Relaxed surfaces of AuNi26Pt5BGe31 (Pm)

Miller indices refer to the conventional cell with roughly a = 10.7 Å, b = 7.0 Å, c = 11.8 Å, beta = 89.7°. A slab's termination, or an adsorbate's site, needn't be the most stable one. Unless it was free, the lattice is the bulk crystal's, which may come from another functional.

A (011) slab (2 Au, 2 B, 62 Ge, 52 Ni and 10 Pt atoms), relaxed in r2SCAN with the first 48 atoms held:
128
Lattice="10.754 0 0 0.0538 13.71 0 0 0 25.4118" pbc="T T F"
Pt 10.636 8.726 10.864
Ni 5.275 1.681 11.026
Ni 10.66 1.73 11.02
Ni 2.564 5.085 11.005
Ni 7.906 5.062 10.992
Ni 5.253 8.524 11.002
Pt 8.094 11.893 10.978
Ni 2.632 11.995 11.038
Ni 2.62 2.316 11.333
Ni 5.22 5.621 11.321
Ni 10.625 5.655 11.341
Pt 7.932 9.096 11.349
Ni 7.961 2.268 11.356
Ni 2.657 9.057 11.368
Ni 5.259 12.578 11.381
Au 10.753 12.621 11.407
Ge 6.854 6.994 12.131
Ge 6.892 0.29 12.22
Ge 6.269 3.642 12.177
Ge 0.927 3.675 12.184
Ge 1.558 7.05 12.164
Ge 6.187 10.564 12.229
Ge 1.655 0.433 12.304
Ge 1.075 10.507 12.266
Ge 8.988 5.216 13.108
Ge 3.629 5.316 13.14
Ge 4.232 1.908 13.173
Ge 9.61 1.908 13.174
Ge 4.245 8.764 13.174
Ge 9.698 8.888 13.247
Ge 3.638 12.247 13.198
Ge 8.98 12.223 13.331
Ni 2.568 3.318 14.005
Ni 7.902 3.289 13.987
Ni 5.253 6.747 14.016
Ni 2.64 10.238 14.043
Ni 7.903 10.222 14.033
Ni 5.329 13.629 14.014
Ni 10.714 13.647 14.061
Ni 5.198 3.854 14.321
Ni 10.643 3.872 14.331
Pt 10.636 6.725 14.26
Ni 2.657 7.326 14.305
Pt 7.932 7.328 14.349
Ni 2.62 0.495 14.422
Ni 7.961 0.492 14.368
Ni 5.236 10.802 14.375
Ni 10.703 10.806 14.378
Ge 8.924 8.611 7.165
Ge 9.724 12.234 7.202
Ge 3.517 1.875 7.309
Ge 8.901 1.881 7.303
Ge 4.274 5.24 7.277
Ge 9.676 5.245 7.325
Ge 3.596 8.683 7.254
Ge 4.282 12.128 7.302
Ni 5.204 3.242 8.19
Ni 10.588 3.243 8.221
Ni 2.631 6.634 8.205
Ni 7.976 6.626 8.179
Ni 5.203 10.102 8.217
Ni 2.678 13.575 8.211
Ni 8.005 13.576 8.171
Pt 7.955 10.753 8.309
Ni 5.143 0.528 8.422
Ni 10.552 0.53 8.402
Ni 2.654 3.901 8.445
Ni 8.028 3.904 8.439
Ni 5.147 7.27 8.393
Ni 10.562 7.28 8.376
Pt 10.606 10.115 8.352
Ni 2.688 10.751 8.427
Ge 1.682 8.65 9.043
Ge 6.875 8.626 9.018
Ge 0.989 12.237 9.02
Ge 1.54 1.9 9.113
Ge 6.897 1.9 9.096
Ge 0.914 5.292 9.105
Ge 6.268 5.275 9.074
Ge 6.214 12.246 9.1
B 9.263 10.322 10.04
Ge 8.95 0.388 10.17
Ge 4.226 3.671 10.231
Ge 9.585 3.674 10.246
Ge 9.02 6.981 10.182
Ge 3.646 7.064 10.242
Ge 3.614 0.276 10.259
Ge 4.212 10.536 10.256
Ge 0.949 1.921 15.133
Ge 6.302 1.897 15.124
Ge 1.691 5.242 15.08
Ge 6.821 5.24 15.106
Ge 1.578 12.221 15.144
Ge 6.893 12.217 15.132
Ge 1.079 8.828 15.172
Ge 6.245 8.842 15.17
Ge 8.939 3.56 16.188
B 9.418 6.964 16.241
Ge 9.035 10.712 16.231
Ge 4.275 0.304 16.254
Ge 9.61 0.319 16.292
Ge 3.621 3.697 16.268
Ge 4.298 7.151 16.264
Ge 3.615 10.577 16.312
Ni 2.517 1.701 16.929
Pt 10.667 5.235 16.86
Ni 7.826 1.634 16.97
Ni 5.323 5.096 16.979
Ni 2.585 8.529 17
Pt 8.107 8.492 16.982
Ni 5.368 11.975 16.958
Ni 0.054 12.068 16.978
Ni 5.288 2.317 17.149
Ni 2.627 5.771 17.133
Ni 2.62 12.707 17.119
Ni 7.929 12.671 17.144
Ni 10.722 2.375 17.169
Pt 7.933 5.747 17.239
Ni 5.326 9.226 17.22
Au 10.772 9.37 17.512
Ge 0.893 0.354 18.032
Ge 6.188 0.295 18.101
Ge 6.95 3.629 18.101
Ge 1.666 3.76 18.102
Ge 0.957 7.125 18.052
Ge 7.02 10.651 18.068
Ge 6.186 7.219 18.219
Ge 1.854 10.867 18.335

A (011) slab (2 Au, 2 B, 62 Ge, 52 Ni and 10 Pt atoms), relaxed in r2SCAN with the first 64 atoms held:
128
Lattice="10.754 0 0 0.0538 13.71 0 0 0 25.4118" pbc="T T F"
Ge 1.854 10.867 5.827
Ge 6.186 7.219 5.943
Ge 6.188 0.295 6.061
Ge 0.893 0.354 6.13
Ge 6.95 3.629 6.061
Ge 1.666 3.76 6.06
Ge 0.957 7.125 6.11
Ge 7.02 10.651 6.093
Au 10.772 9.37 6.65
Pt 7.933 5.747 6.923
Ni 5.326 9.226 6.942
Ni 5.288 2.317 7.013
Ni 10.722 2.375 6.993
Ni 2.627 5.771 7.028
Ni 2.62 12.707 7.043
Ni 7.929 12.671 7.017
Ni 7.826 1.634 7.192
Ni 2.517 1.701 7.233
Ni 5.323 5.096 7.183
Ni 2.585 8.529 7.162
Pt 8.107 8.492 7.18
Ni 5.368 11.975 7.204
Ni 0.054 12.068 7.184
Pt 10.667 5.235 7.302
Ge 3.615 10.577 7.85
Ge 4.275 0.304 7.908
Ge 9.61 0.319 7.87
Ge 3.621 3.697 7.894
B 9.418 6.964 7.92
Ge 4.298 7.151 7.898
Ge 9.035 10.712 7.931
Ge 8.939 3.56 7.974
Ge 0.949 1.921 9.029
Ge 6.302 1.897 9.038
Ge 1.079 8.828 8.99
Ge 6.245 8.842 8.992
Ge 1.578 12.221 9.018
Ge 6.893 12.217 9.03
Ge 1.691 5.242 9.082
Ge 6.821 5.24 9.056
Ni 2.62 0.495 9.74
Ni 7.961 0.492 9.793
Ni 5.198 3.854 9.841
Ni 10.643 3.872 9.831
Pt 7.932 7.328 9.813
Ni 5.236 10.802 9.786
Ni 10.703 10.806 9.784
Pt 10.636 6.725 9.902
Ni 2.657 7.326 9.857
Ni 5.253 6.747 10.146
Ni 2.64 10.238 10.119
Ni 7.903 10.222 10.128
Ni 5.329 13.629 10.148
Ni 10.714 13.647 10.101
Ni 2.568 3.318 10.157
Ni 7.902 3.289 10.174
Ge 8.98 12.223 10.831
Ge 9.698 8.888 10.914
Ge 4.232 1.908 10.988
Ge 9.61 1.908 10.988
Ge 3.629 5.316 11.022
Ge 4.245 8.764 10.988
Ge 3.638 12.247 10.964
Ge 8.988 5.216 11.054
Ge 1.637 0.347 11.871
Ge 1.062 10.456 11.906
Ge 6.213 10.506 11.932
Ge 6.889 0.228 11.955
Ge 0.935 3.608 11.978
Ge 6.267 3.584 11.984
Ge 1.529 7.008 11.974
Ge 6.852 6.954 12.025
Ni 7.94 2.192 12.822
Ni 10.648 5.558 12.841
Ni 2.64 9.001 12.798
Ni 5.283 12.503 12.816
Au 10.757 12.532 12.836
Ni 2.593 2.227 12.867
Ni 5.237 5.555 12.858
Pt 7.941 9.036 12.875
Ni 5.29 1.63 13.112
Ni 10.688 1.667 13.104
Ni 2.533 5.043 13.121
Ni 7.875 5.004 13.126
Ni 5.281 8.479 13.135
Ni 2.613 11.947 13.097
Pt 10.67 8.616 13.237
Pt 8.07 11.842 13.181
Ge 3.625 0.214 13.905
Ge 4.205 3.618 13.916
Ge 9.569 3.607 13.905
Ge 3.655 7.014 13.898
Ge 4.205 10.482 13.893
Ge 8.958 0.337 13.994
Ge 9.02 6.907 13.967
B 9.26 10.277 14.131
Ge 1.53 1.827 15.061
Ge 6.891 1.835 15.069
Ge 0.916 5.213 15.061
Ge 6.27 5.208 15.085
Ge 1.684 8.575 15.103
Ge 6.211 12.179 15.085
Ge 6.873 8.559 15.173
Ge 0.997 12.167 15.195
Ni 5.142 0.463 15.746
Ni 2.654 3.829 15.711
Ni 8.024 3.837 15.717
Ni 2.691 10.675 15.73
Ni 10.546 0.459 15.77
Ni 5.142 7.2 15.759
Ni 10.566 7.207 15.76
Pt 10.601 10.034 15.784
Ni 10.577 3.171 15.935
Ni 2.634 6.562 15.935
Ni 5.195 10.035 15.941
Pt 7.953 10.692 15.867
Ni 5.196 3.179 15.956
Ni 7.981 6.553 15.978
Ni 2.689 13.51 15.96
Ni 8.004 13.514 15.99
Ge 9.676 5.172 16.835
Ge 3.52 1.814 16.854
Ge 8.893 1.814 16.863
Ge 4.273 5.172 16.878
Ge 3.59 8.609 16.901
Ge 4.277 12.053 16.873
Ge 8.937 8.533 16.991
Ge 9.711 12.164 16.975

A (011) slab with H2O added as an adsorbate (2 Au, 2 B, 62 Ge, 2 H, 52 Ni, 1 O and 10 Pt atoms), relaxed in r2SCAN with the first 64 atoms held:
131
Lattice="10.754 0 0 0.0538 13.71 0 0 0 25.4118" pbc="T T F"
Ge 8.924 8.611 5.915
Ge 4.274 5.24 6.027
Ge 3.596 8.683 6.004
Ge 9.724 12.234 5.952
Ge 3.517 1.875 6.059
Ge 8.901 1.881 6.053
Ge 9.676 5.245 6.075
Ge 4.282 12.128 6.052
Ni 5.204 3.242 6.94
Ni 7.976 6.626 6.929
Ni 8.005 13.576 6.921
Ni 10.588 3.243 6.971
Ni 2.631 6.634 6.955
Ni 5.203 10.102 6.967
Ni 2.678 13.575 6.961
Ni 5.147 7.27 7.143
Ni 10.562 7.28 7.126
Pt 10.606 10.115 7.102
Pt 7.955 10.753 7.059
Ni 5.143 0.528 7.172
Ni 10.552 0.53 7.152
Ni 2.654 3.901 7.195
Ni 8.028 3.904 7.189
Ni 2.688 10.751 7.177
Ge 6.897 1.9 7.846
Ge 6.268 5.275 7.824
Ge 1.682 8.65 7.793
Ge 6.875 8.626 7.768
Ge 0.989 12.237 7.77
Ge 6.214 12.246 7.85
Ge 1.54 1.9 7.863
Ge 0.914 5.292 7.855
B 9.263 10.322 8.79
Ge 8.95 0.388 8.92
Ge 9.02 6.981 8.932
Ge 3.614 0.276 9.009
Ge 4.226 3.671 8.981
Ge 9.585 3.674 8.996
Ge 3.646 7.064 8.992
Ge 4.212 10.536 9.006
Pt 10.636 8.726 9.614
Ni 7.906 5.062 9.742
Pt 8.094 11.893 9.728
Ni 5.275 1.681 9.776
Ni 10.66 1.73 9.77
Ni 2.564 5.085 9.755
Ni 5.253 8.524 9.752
Ni 2.632 11.995 9.788
Ni 2.62 2.316 10.083
Ni 7.961 2.268 10.106
Ni 5.22 5.621 10.071
Ni 10.625 5.655 10.091
Ni 2.657 9.057 10.118
Pt 7.932 9.096 10.099
Ni 5.259 12.578 10.131
Au 10.753 12.621 10.157
Ge 6.269 3.642 10.927
Ge 0.927 3.675 10.934
Ge 6.854 6.994 10.881
Ge 1.558 7.05 10.914
Ge 6.892 0.29 10.97
Ge 1.075 10.507 11.016
Ge 6.187 10.564 10.979
Ge 1.655 0.433 11.054
Ge 4.21 1.963 11.921
Ge 9.613 1.962 11.93
Ge 9.019 5.306 11.88
Ge 3.639 5.387 11.896
Ge 4.235 8.813 11.938
Ge 3.638 12.296 11.947
Ge 9.708 8.944 11.995
Ge 8.993 12.277 12.083
Ni 7.938 3.374 12.744
Ni 2.566 3.38 12.758
Ni 5.254 6.82 12.789
Ni 2.638 10.293 12.806
Ni 7.95 10.291 12.834
Ni 5.308 13.705 12.754
Ni 10.632 0.03 12.898
Ni 5.189 3.92 13.03
Pt 7.937 7.387 13.047
Ni 7.985 0.549 13.074
Ni 10.617 3.933 13.056
Pt 10.627 6.852 13.11
Ni 2.66 7.385 13.052
Ni 5.218 10.847 13.094
Ni 10.664 10.853 13.102
Ni 2.619 0.554 13.177
Ge 6.313 1.964 13.841
Ge 1.679 5.299 13.821
Ge 6.833 5.296 13.848
Ge 6.262 8.904 13.921
Ge 1.564 12.271 13.874
Ge 6.881 12.284 13.877
Ge 0.938 2.004 13.966
Ge 1.1 8.909 13.957
Ge 8.968 3.598 14.94
Ge 4.29 0.364 14.988
Ge 3.645 3.765 14.965
B 9.439 7.033 15.024
Ge 4.308 7.229 15.019
Ge 9.033 10.776 15.01
Ge 9.597 0.384 15.091
Ge 3.637 10.615 15.055
Pt 10.69 5.286 15.622
Ni 7.788 1.684 15.688
Ni 2.549 1.766 15.713
Ni 5.333 5.166 15.707
Pt 8.109 8.545 15.731
Ni 5.368 12.034 15.704
Ni 0.07 12.118 15.715
Ni 2.589 8.59 15.785
Ni 2.663 12.73 15.83
Ni 5.275 2.37 15.872
Ni 2.644 5.849 15.861
Ni 7.908 12.733 15.905
Pt 7.952 5.799 15.984
Ni 5.344 9.28 15.977
Ni 10.748 2.433 16.071
Au 10.769 9.422 16.285
Ge 0.97 0.343 16.765
Ge 6.922 3.683 16.835
Ge 1.79 3.842 16.848
Ge 0.967 7.17 16.83
Ge 7.016 10.717 16.835
Ge 6.165 0.359 16.869
Ge 6.197 7.262 16.965
Ge 1.887 10.898 17.08
O 9.963 2.707 18.092
H 9.572 3.594 18.068
H 9.201 2.113 18.162

A (011) slab with H2O added as an adsorbate (2 Au, 2 B, 62 Ge, 2 H, 52 Ni, 1 O and 10 Pt atoms), relaxed in r2SCAN with the first 64 atoms held:
131
Lattice="10.754 0 0 0.0538 13.71 0 0 0 25.4118" pbc="T T F"
Ge 1.854 10.867 5.827
Ge 6.186 7.219 5.943
Ge 6.188 0.295 6.061
Ge 0.893 0.354 6.13
Ge 6.95 3.629 6.061
Ge 1.666 3.76 6.06
Ge 0.957 7.125 6.11
Ge 7.02 10.651 6.093
Au 10.772 9.37 6.65
Pt 7.933 5.747 6.923
Ni 5.326 9.226 6.942
Ni 5.288 2.317 7.013
Ni 10.722 2.375 6.993
Ni 2.627 5.771 7.028
Ni 2.62 12.707 7.043
Ni 7.929 12.671 7.017
Ni 7.826 1.634 7.192
Ni 2.517 1.701 7.233
Ni 5.323 5.096 7.183
Ni 2.585 8.529 7.162
Pt 8.107 8.492 7.18
Ni 5.368 11.975 7.204
Ni 0.054 12.068 7.184
Pt 10.667 5.235 7.302
Ge 3.615 10.577 7.85
Ge 4.275 0.304 7.908
Ge 9.61 0.319 7.87
Ge 3.621 3.697 7.894
B 9.418 6.964 7.92
Ge 4.298 7.151 7.898
Ge 9.035 10.712 7.931
Ge 8.939 3.56 7.974
Ge 0.949 1.921 9.029
Ge 6.302 1.897 9.038
Ge 1.079 8.828 8.99
Ge 6.245 8.842 8.992
Ge 1.578 12.221 9.018
Ge 6.893 12.217 9.03
Ge 1.691 5.242 9.082
Ge 6.821 5.24 9.056
Ni 2.62 0.495 9.74
Ni 7.961 0.492 9.793
Ni 5.198 3.854 9.841
Ni 10.643 3.872 9.831
Pt 7.932 7.328 9.813
Ni 5.236 10.802 9.786
Ni 10.703 10.806 9.784
Pt 10.636 6.725 9.902
Ni 2.657 7.326 9.857
Ni 5.253 6.747 10.146
Ni 2.64 10.238 10.119
Ni 7.903 10.222 10.128
Ni 5.329 13.629 10.148
Ni 10.714 13.647 10.101
Ni 2.568 3.318 10.157
Ni 7.902 3.289 10.174
Ge 8.98 12.223 10.831
Ge 9.698 8.888 10.914
Ge 4.232 1.908 10.988
Ge 9.61 1.908 10.988
Ge 3.629 5.316 11.022
Ge 4.245 8.764 10.988
Ge 3.638 12.247 10.964
Ge 8.988 5.216 11.054
Ge 1.637 0.356 11.87
Ge 1.052 10.448 11.911
Ge 6.216 10.504 11.937
Ge 6.89 0.232 11.954
Ge 0.925 3.618 11.978
Ge 6.265 3.584 11.98
Ge 1.515 7.007 11.973
Ge 6.862 6.953 12.029
Ni 7.941 2.198 12.816
Ni 2.635 9.005 12.794
Ni 5.286 12.508 12.816
Au 10.762 12.534 12.834
Ni 2.596 2.241 12.863
Ni 5.241 5.563 12.854
Ni 10.621 5.577 12.859
Pt 7.936 9.029 12.898
Ni 5.292 1.631 13.111
Ni 10.697 1.671 13.103
Ni 2.525 5.041 13.11
Ni 7.878 4.995 13.112
Ni 5.281 8.478 13.132
Ni 2.616 11.944 13.089
Pt 10.655 8.593 13.245
Pt 8.072 11.844 13.172
Ge 3.627 0.217 13.904
Ge 4.212 3.626 13.918
Ge 9.574 3.607 13.895
Ge 3.642 7.015 13.886
Ge 4.21 10.483 13.896
Ge 8.963 0.342 13.99
Ge 8.983 6.893 14.064
B 9.27 10.28 14.116
Ge 0.935 5.224 15.04
Ge 1.551 1.84 15.055
Ge 6.897 1.846 15.062
Ge 6.292 5.24 15.07
Ge 1.694 8.582 15.1
Ge 6.22 12.189 15.086
Ge 6.894 8.572 15.208
Ge 1.025 12.207 15.189
Ni 5.152 0.475 15.742
Ni 2.667 3.842 15.713
Ni 8.04 3.848 15.695
Ni 5.126 7.231 15.713
Ni 2.697 10.689 15.728
Ni 10.556 0.483 15.762
Ni 10.581 7.219 15.804
Pt 10.637 10.071 15.75
Ni 10.595 3.171 15.918
Ni 2.631 6.576 15.938
Ni 5.199 10.045 15.945
Pt 7.98 10.717 15.857
Ni 5.214 3.202 15.953
Ni 2.708 13.54 15.972
Ni 8.013 13.528 15.987
Ni 7.987 6.588 16.142
Ge 9.754 5.164 16.832
Ge 3.543 1.843 16.859
Ge 8.897 1.834 16.853
Ge 4.274 5.194 16.88
Ge 3.593 8.617 16.905
Ge 4.285 12.067 16.876
Ge 9.034 8.649 17.032
Ge 9.736 12.195 16.975
H 6.457 5.764 18.118
O 7.233 6.35 18.19
H 6.877 7.193 18.501

A (011) slab with H2O added as an adsorbate (2 Au, 2 B, 62 Ge, 2 H, 52 Ni, 1 O and 10 Pt atoms), relaxed in r2SCAN with the first 64 atoms held:
131
Lattice="10.754 0 0 0.0538 13.71 0 0 0 25.4118" pbc="T T F"
Ge 8.924 8.611 5.915
Ge 4.274 5.24 6.027
Ge 3.596 8.683 6.004
Ge 9.724 12.234 5.952
Ge 3.517 1.875 6.059
Ge 8.901 1.881 6.053
Ge 9.676 5.245 6.075
Ge 4.282 12.128 6.052
Ni 5.204 3.242 6.94
Ni 7.976 6.626 6.929
Ni 8.005 13.576 6.921
Ni 10.588 3.243 6.971
Ni 2.631 6.634 6.955
Ni 5.203 10.102 6.967
Ni 2.678 13.575 6.961
Ni 5.147 7.27 7.143
Ni 10.562 7.28 7.126
Pt 10.606 10.115 7.102
Pt 7.955 10.753 7.059
Ni 5.143 0.528 7.172
Ni 10.552 0.53 7.152
Ni 2.654 3.901 7.195
Ni 8.028 3.904 7.189
Ni 2.688 10.751 7.177
Ge 6.897 1.9 7.846
Ge 6.268 5.275 7.824
Ge 1.682 8.65 7.793
Ge 6.875 8.626 7.768
Ge 0.989 12.237 7.77
Ge 6.214 12.246 7.85
Ge 1.54 1.9 7.863
Ge 0.914 5.292 7.855
B 9.263 10.322 8.79
Ge 8.95 0.388 8.92
Ge 9.02 6.981 8.932
Ge 3.614 0.276 9.009
Ge 4.226 3.671 8.981
Ge 9.585 3.674 8.996
Ge 3.646 7.064 8.992
Ge 4.212 10.536 9.006
Pt 10.636 8.726 9.614
Ni 7.906 5.062 9.742
Pt 8.094 11.893 9.728
Ni 5.275 1.681 9.776
Ni 10.66 1.73 9.77
Ni 2.564 5.085 9.755
Ni 5.253 8.524 9.752
Ni 2.632 11.995 9.788
Ni 2.62 2.316 10.083
Ni 7.961 2.268 10.106
Ni 5.22 5.621 10.071
Ni 10.625 5.655 10.091
Ni 2.657 9.057 10.118
Pt 7.932 9.096 10.099
Ni 5.259 12.578 10.131
Au 10.753 12.621 10.157
Ge 6.269 3.642 10.927
Ge 0.927 3.675 10.934
Ge 6.854 6.994 10.881
Ge 1.558 7.05 10.914
Ge 6.892 0.29 10.97
Ge 1.075 10.507 11.016
Ge 6.187 10.564 10.979
Ge 1.655 0.433 11.054
Ge 4.225 1.965 11.919
Ge 9.602 1.961 11.924
Ge 9.02 5.307 11.884
Ge 3.643 5.388 11.9
Ge 4.232 8.81 11.94
Ge 3.649 12.302 11.941
Ge 9.701 8.944 11.995
Ge 8.982 12.27 12.075
Ni 7.929 3.378 12.742
Ni 2.586 3.383 12.75
Ni 5.249 6.824 12.795
Ni 2.649 10.307 12.792
Ni 7.939 10.286 12.833
Ni 5.316 13.708 12.763
Ni 10.626 0.014 12.86
Ni 5.188 3.917 13.042
Ni 7.98 0.545 13.076
Ni 10.617 3.922 13.057
Pt 10.63 6.855 13.109
Ni 2.651 7.383 13.075
Pt 7.935 7.383 13.06
Ni 5.212 10.842 13.099
Ni 10.661 10.862 13.099
Ni 2.649 0.54 13.158
Ge 1.675 5.288 13.834
Ge 0.966 1.976 13.874
Ge 6.324 1.964 13.858
Ge 6.818 5.298 13.861
Ge 1.102 8.936 13.923
Ge 6.254 8.899 13.932
Ge 1.557 12.281 13.887
Ge 6.875 12.279 13.877
Ge 8.926 3.616 14.94
Ge 4.281 0.373 15.002
Ge 3.627 3.763 15.008
B 9.412 7.017 15.008
Ge 4.283 7.223 15.032
Ge 9.022 10.785 15
Ge 9.598 0.387 15.056
Ge 3.62 10.646 15.062
Pt 10.66 5.25 15.639
Ni 7.816 1.696 15.723
Ni 2.522 1.765 15.673
Ni 5.323 5.166 15.729
Pt 8.115 8.553 15.741
Ni 5.366 12.045 15.707
Ni 0.048 12.135 15.73
Ni 2.586 8.628 15.79
Ni 5.294 2.384 15.882
Ni 10.726 2.441 15.906
Ni 2.625 5.813 15.899
Ni 7.913 12.737 15.895
Ni 2.617 12.778 15.852
Pt 7.932 5.808 16.007
Ni 5.33 9.296 15.982
Au 10.769 9.468 16.279
Ge 0.926 7.196 16.677
Ge 0.894 0.422 16.782
Ge 7.012 10.726 16.839
Ge 6.176 0.364 16.864
Ge 6.945 3.689 16.868
Ge 1.682 3.796 16.869
Ge 6.175 7.281 16.968
Ge 1.874 10.949 17.094
H 10.228 6.099 18.522
O 10.765 6.877 18.745
H 10.126 7.602 18.806

A (011) slab with NH3 added as an adsorbate (2 Au, 2 B, 62 Ge, 3 H, 1 N, 52 Ni and 10 Pt atoms), relaxed in r2SCAN with the first 64 atoms held:
132
Lattice="10.754 0 0 0.0538 13.71 0 0 0 25.4118" pbc="T T F"
Ge 8.924 8.611 5.915
Ge 4.274 5.24 6.027
Ge 3.596 8.683 6.004
Ge 9.724 12.234 5.952
Ge 3.517 1.875 6.059
Ge 8.901 1.881 6.053
Ge 9.676 5.245 6.075
Ge 4.282 12.128 6.052
Ni 5.204 3.242 6.94
Ni 7.976 6.626 6.929
Ni 8.005 13.576 6.921
Ni 10.588 3.243 6.971
Ni 2.631 6.634 6.955
Ni 5.203 10.102 6.967
Ni 2.678 13.575 6.961
Ni 5.147 7.27 7.143
Ni 10.562 7.28 7.126
Pt 10.606 10.115 7.102
Pt 7.955 10.753 7.059
Ni 5.143 0.528 7.172
Ni 10.552 0.53 7.152
Ni 2.654 3.901 7.195
Ni 8.028 3.904 7.189
Ni 2.688 10.751 7.177
Ge 6.897 1.9 7.846
Ge 6.268 5.275 7.824
Ge 1.682 8.65 7.793
Ge 6.875 8.626 7.768
Ge 0.989 12.237 7.77
Ge 6.214 12.246 7.85
Ge 1.54 1.9 7.863
Ge 0.914 5.292 7.855
B 9.263 10.322 8.79
Ge 8.95 0.388 8.92
Ge 9.02 6.981 8.932
Ge 3.614 0.276 9.009
Ge 4.226 3.671 8.981
Ge 9.585 3.674 8.996
Ge 3.646 7.064 8.992
Ge 4.212 10.536 9.006
Pt 10.636 8.726 9.614
Ni 7.906 5.062 9.742
Pt 8.094 11.893 9.728
Ni 5.275 1.681 9.776
Ni 10.66 1.73 9.77
Ni 2.564 5.085 9.755
Ni 5.253 8.524 9.752
Ni 2.632 11.995 9.788
Ni 2.62 2.316 10.083
Ni 7.961 2.268 10.106
Ni 5.22 5.621 10.071
Ni 10.625 5.655 10.091
Ni 2.657 9.057 10.118
Pt 7.932 9.096 10.099
Ni 5.259 12.578 10.131
Au 10.753 12.621 10.157
Ge 6.269 3.642 10.927
Ge 0.927 3.675 10.934
Ge 6.854 6.994 10.881
Ge 1.558 7.05 10.914
Ge 6.892 0.29 10.97
Ge 1.075 10.507 11.016
Ge 6.187 10.564 10.979
Ge 1.655 0.433 11.054
Ge 4.225 1.964 11.919
Ge 9.602 1.962 11.925
Ge 9.02 5.306 11.885
Ge 3.643 5.387 11.9
Ge 4.233 8.811 11.938
Ge 3.65 12.303 11.94
Ge 9.701 8.946 11.995
Ge 8.982 12.269 12.075
Ni 2.585 3.382 12.75
Ni 7.93 3.378 12.745
Ni 5.25 6.824 12.793
Ni 2.651 10.309 12.791
Ni 7.939 10.287 12.834
Ni 5.315 13.708 12.766
Ni 10.627 0.014 12.858
Ni 5.188 3.916 13.042
Ni 7.982 0.544 13.077
Ni 10.617 3.923 13.061
Pt 10.628 6.856 13.11
Ni 2.655 7.382 13.067
Pt 7.933 7.384 13.056
Ni 5.211 10.842 13.099
Ni 10.663 10.862 13.099
Ni 2.648 0.54 13.158
Ge 1.671 5.291 13.835
Ge 0.967 1.975 13.877
Ge 6.324 1.963 13.858
Ge 6.82 5.298 13.859
Ge 1.107 8.936 13.916
Ge 6.254 8.9 13.932
Ge 1.555 12.283 13.89
Ge 6.875 12.278 13.878
Ge 8.932 3.617 14.944
Ge 4.277 0.369 15.005
Ge 3.624 3.76 15.007
B 9.416 7.015 15.011
Ge 4.279 7.227 15.028
Ge 9.023 10.78 15.004
Ge 9.604 0.381 15.059
Ge 3.619 10.642 15.06
Pt 10.664 5.251 15.648
Ni 7.82 1.694 15.719
Ni 2.521 1.764 15.682
Ni 5.32 5.166 15.724
Pt 8.112 8.548 15.736
Ni 5.364 12.043 15.707
Ni 0.051 12.124 15.738
Ni 2.582 8.63 15.8
Ni 5.293 2.382 15.88
Ni 10.73 2.436 15.912
Ni 2.635 5.807 15.892
Ni 7.915 12.735 15.895
Ni 2.615 12.768 15.861
Pt 7.931 5.805 16.002
Ni 5.329 9.294 15.982
Au 10.765 9.443 16.27
Ge 0.942 7.179 16.713
Ge 0.894 0.416 16.788
Ge 7.013 10.723 16.84
Ge 6.177 0.363 16.862
Ge 6.944 3.687 16.866
Ge 1.681 3.802 16.875
Ge 6.172 7.278 16.964
Ge 1.875 10.92 17.087
N 0.589 6.925 18.792
H 10.338 6.926 18.936
H 0.962 6.024 19.078
H 1.008 7.661 19.353
